Computed properties of KCdIrH6 (F-43m)

This crystal was derived from NaMgIrH6 (F-43m; itself a constructed crystal) by replacing Mg by Cd, then replacing Na by K.

Our DFT code relaxed the cell in HSE06, with our DFT code's soft PAW datasets, plane waves to 420 eV, Gaussian smearing of 0.02 eV. That geometry also served for RPA@r2SCAN (VASP). A copy was also relaxed with r2SCAN (our DFT code) and BLYP+D3(BJ)+SOC (our DFT code).

Computing times, on virtual CPUs of a shared AMD EPYC server
Method | k-points | One run
HSE06 (our DFT code) | 6×6×6 | 42 s on 2 CPUs
r2SCAN (our DFT code) | 6×6×6 | 14 s on 1 CPU
BLYP+D3(BJ)+SOC (our DFT code) | 6×6×6 | 17 s on 1 CPU
revTPSS (VASP) | 6×6×6 | not given
DSH (our DFT code) | 4×4×4 | 44 s on 1 CPU
RPA@r2SCAN (VASP) | n/a | not given
One run is the wall time to compute the 9-atom cell from scratch, at fixed geometry with those k-points, plus any analysis of its bands, orbitals and charges, which differs between methods. One run of DSH (our DFT code) leaves out the run for its permittivity. The RPA's time for a cell covers about twenty starts of its program, on the primitive cell and several k-meshes, which count as one run.

A machine-learned potential finds that this structure, once disturbed, distorts and gains at least 89 meV per atom. The RPA's numerical error is about 5 meV per atom in a crystal with a clear gap and 15 in one without, or at times three times that, so it doesn't resolve smaller differences.

data_KCdIrH6
_symmetry_space_group_name_H-M 'F-43m'
_symmetry_Int_Tables_number 216
_cell_length_a 7.293
_cell_length_b 7.293
_cell_length_c 7.293
_cell_angle_alpha 90
_cell_angle_beta 90
_cell_angle_gamma 90
loop_
_atom_site_label
_atom_site_fract_x
_atom_site_fract_y
_atom_site_fract_z
H1 0.0215 0.25 0.25
K1 0 0 0
Cd1 0 0 0.5
Ir1 0.25 0.25 0.25

Property | HSE06 | r2SCAN | BLYP+D3(BJ)+SOC | RPA@r2SCAN
Band gap (eV) | 4.55 | 3.72 | 2.98 | n/a
Formation energy (eV/atom) | −0.199 | −0.195 | −0.134 | −0.099
Volume per atom (Å³) | 10.77 | 10.72 | 10.41 | n/a
Harmonic-mean electron mass (m_e) | n/a | 1.130 | 1.143 | n/a
Highest TO phonon at Γ (cm⁻¹) | 2089 | 2079 | 2028 | n/a

In HSE06 the gap is direct.

At 0 K, HSE06 finds a vibration that is very soft or unstable, though r2SCAN finds no imaginary vibration at the zone centre.